Relaxed crystal structures

V3W (Fm-3m), relaxed in r2SCAN:
{"group": "Fm-3m", "cell": {"a": 6.075}, "sites": [["W", "4a", 0, 0, 0], ["V", "4b", 0.5, 0.5, 0.5], ["V", "8c", 0.25, 0.25, 0.25]]}

Ti3W (Fm-3m), relaxed in r2SCAN:
{"group": "Fm-3m", "cell": {"a": 6.418}, "sites": [["W", "4a", 0, 0, 0], ["Ti", "4b", 0.5, 0.5, 0.5], ["Ti", "8c", 0.25, 0.25, 0.25]]}

Ti2WRe (Fm-3m), relaxed in r2SCAN:
{"group": "Fm-3m", "cell": {"a": 6.264}, "sites": [["W", "4a", 0, 0, 0], ["Re", "4b", 0.5, 0.5, 0.5], ["Ti", "8c", 0.25, 0.25, 0.25]]}

V2WRu (Fm-3m), relaxed in PBEsol:
{"group": "Fm-3m", "cell": {"a": 6.016}, "sites": [["W", "4a", 0, 0, 0], ["Ru", "4b", 0.5, 0.5, 0.5], ["V", "8c", 0.25, 0.25, 0.25]]}

TiWBe2 (Fm-3m), relaxed in PBEsol:
{"group": "Fm-3m", "cell": {"a": 5.761}, "sites": [["W", "4a", 0, 0, 0], ["Ti", "4b", 0.5, 0.5, 0.5], ["Be", "8c", 0.25, 0.25, 0.25]]}

V2WCr (Fm-3m), relaxed in r2SCAN:
{"group": "Fm-3m", "cell": {"a": 6.026}, "sites": [["W", "4a", 0, 0, 0], ["Cr", "4b", 0.5, 0.5, 0.5], ["V", "8c", 0.25, 0.25, 0.25]]}

WRu2Zn (Fm-3m), relaxed in PBEsol:
{"group": "Fm-3m", "cell": {"a": 6.053}, "sites": [["W", "4a", 0, 0, 0], ["Zn", "4b", 0.5, 0.5, 0.5], ["Ru", "8c", 0.25, 0.25, 0.25]]}

TiV2W (Fm-3m), relaxed in r2SCAN:
{"group": "Fm-3m", "cell": {"a": 6.214}, "sites": [["W", "4a", 0, 0, 0], ["Ti", "4b", 0.5, 0.5, 0.5], ["V", "8c", 0.25, 0.25, 0.25]]}

Ti2WZn (Fm-3m), relaxed in r2SCAN:
{"group": "Fm-3m", "cell": {"a": 6.289}, "sites": [["W", "4a", 0, 0, 0], ["Zn", "4b", 0.5, 0.5, 0.5], ["Ti", "8c", 0.25, 0.25, 0.25]]}
